Relaxed surfaces of PtGa2LiMg3Ir (P3m1)

Miller indices refer to the conventional cell with roughly a = 4.3 Å, c = 8.3 Å. A slab's termination, or an adsorbate's site, needn't be the most stable one. Unless it was free, the lattice is the bulk crystal's, which may come from another functional.

A (0001) slab (4 Ga, 2 Ir, 2 Li, 6 Mg and 2 Pt atoms), relaxed in r2SCAN+rVV10 with the first 7 atoms held:
16
Lattice="4.312 0 0 -2.156 3.7343 0 0 0 29.8067" pbc="T T F"
Mg 2.156 1.245 11.528
Pt 0 2.49 12.809
Ga 0 0 13.117
Li 2.156 1.245 14.272
Mg 0 2.49 15.535
Ga 0 0 16.982
Ir 2.156 1.245 17.092
Mg 0 2.49 7.254
Ga 0 0 8.615
Ir 2.156 1.245 8.676
Mg 0 2.49 10.06
Mg 0 2.49 18.418
Mg 2.156 1.245 19.895
Pt 0 2.49 21.143
Ga 0 0 21.456
Li 2.156 1.245 22.689

A (0001) slab (2 Ga, 1 Ir, 1 Li, 3 Mg and 1 Pt atoms), relaxed in RPBE with the first 4 atoms held:
8
Lattice="4.401 0 0 -2.2005 3.8114 0 0 0 21.5789" pbc="T T F"
Mg 0 2.541 6.005
Ga 0 0 7.389
Ir 2.2 1.27 7.451
Mg 0 2.541 8.853
Mg 2.2 1.27 10.308
Pt 0 2.541 11.634
Ga 0 0 11.973
Li 2.2 1.27 13.139

A (0001) slab with H added as an adsorbate (6 Ga, 1 H, 3 Ir, 3 Li, 9 Mg and 3 Pt atoms), relaxed in RPBE with the first 12 atoms held:
25
Lattice="0 7.6227 0 -6.6015 3.8114 0 0 0 21.5789" pbc="T T F"
Li -2.2 1.27 5.905
Li -4.401 5.082 5.905
Li 0 5.082 5.905
Ga 0 0 7.077
Ga -2.2 3.811 7.077
Ga -4.401 7.623 7.077
Pt -4.401 2.541 7.425
Pt 0 2.541 7.425
Pt -2.2 6.352 7.425
Mg -2.2 1.27 8.718
Mg -4.401 5.082 8.718
Mg 0 5.082 8.718
Mg -4.401 2.549 10.176
Mg -6.595 6.348 10.176
Mg -2.207 6.348 10.176
Ir -2.2 1.27 11.593
Ga -2.192 3.806 11.608
Ir 0 5.082 11.593
Ga -4.401 7.633 11.608
Ga -0.009 7.618 11.608
Ir -4.401 5.082 11.764
Mg -0.052 2.571 13.017
Mg -2.149 6.382 13.017
Mg -4.401 10.104 13.017
H -4.401 5.082 13.434

A (0001) slab with H added as an adsorbate (6 Ga, 1 H, 3 Ir, 3 Li, 9 Mg and 3 Pt atoms), relaxed in RPBE with the first 12 atoms held:
25
Lattice="0 7.6227 0 -6.6015 3.8114 0 0 0 21.5789" pbc="T T F"
Mg -4.401 2.541 6.005
Mg 0 2.541 6.005
Mg -2.2 6.352 6.005
Ga 0 0 7.389
Ga -2.2 3.811 7.389
Ga -4.401 7.623 7.389
Ir -2.2 1.27 7.451
Ir -4.401 5.082 7.451
Ir 0 5.082 7.451
Mg -4.401 2.541 8.853
Mg 0 2.541 8.853
Mg -2.2 6.352 8.853
Mg -2.168 1.289 10.294
Mg 0 5.045 10.294
Mg -4.433 5.1 10.294
Pt -4.401 2.541 11.608
Pt -2.2 6.352 11.608
Pt 0 2.541 11.772
Ga -2.25 3.84 11.885
Ga 0 7.566 11.885
Ga -4.352 7.651 11.885
Li -2.141 1.305 13.123
Li 0 5.013 13.123
Li -4.46 5.116 13.123
H 0 2.541 13.454

A (0001) slab with CH3 added as an adsorbate (1 C, 6 Ga, 3 H, 3 Ir, 3 Li, 9 Mg and 3 Pt atoms), relaxed in RPBE with the first 12 atoms held:
28
Lattice="0 7.6227 0 -6.6015 3.8114 0 0 0 21.5789" pbc="T T F"
Li -2.2 1.27 5.905
Li -4.401 5.082 5.905
Li 0 5.082 5.905
Ga 0 0 7.077
Ga -2.2 3.811 7.077
Ga -4.401 7.623 7.077
Pt -4.401 2.541 7.425
Pt 0 2.541 7.425
Pt -2.2 6.352 7.425
Mg -2.2 1.27 8.718
Mg -4.401 5.082 8.718
Mg 0 5.082 8.718
Mg -4.402 2.541 10.156
Mg -2.201 6.353 10.156
Mg 0 2.541 10.256
Ir -4.376 5.067 11.542
Ir -0.001 5.112 11.541
Ir -2.228 8.878 11.54
Ga -0.001 0.028 11.633
Ga -2.178 3.798 11.631
Ga -4.426 7.609 11.635
Mg -4.402 2.542 13
Mg -2.201 6.351 13
Mg -0.004 2.541 13.339
C -0.027 2.541 15.484
H -0.025 1.515 15.888
H -0.924 3.048 15.877
H -5.748 6.872 15.898

A (0001) slab with CH3 added as an adsorbate (1 C, 6 Ga, 3 H, 3 Ir, 3 Li, 9 Mg and 3 Pt atoms), relaxed in RPBE with the first 12 atoms held:
28
Lattice="0 7.6227 0 -6.6015 3.8114 0 0 0 21.5789" pbc="T T F"
Mg -4.401 2.541 6.005
Mg 0 2.541 6.005
Mg -2.2 6.352 6.005
Ga 0 0 7.389
Ga -2.2 3.811 7.389
Ga -4.401 7.623 7.389
Ir -2.2 1.27 7.451
Ir -4.401 5.082 7.451
Ir 0 5.082 7.451
Mg -4.401 2.541 8.853
Mg 0 2.541 8.853
Mg -2.2 6.352 8.853
Mg -2.162 1.249 10.314
Mg -4.439 5.06 10.311
Mg -6.6 8.938 10.307
Pt -2.209 6.342 11.583
Pt -6.598 6.372 11.578
Pt -4.394 10.158 11.589
Ga -2.204 3.807 11.906
Ga -4.393 7.624 11.907
Ga -0.002 0.003 12.188
Li -4.393 5.082 13.132
Li -6.599 8.865 13.119
Li -2.188 8.884 13.141
C -0.033 0.052 14.373
H -0.909 0.564 14.816
H -5.757 4.372 14.815
H -0.038 6.662 14.818
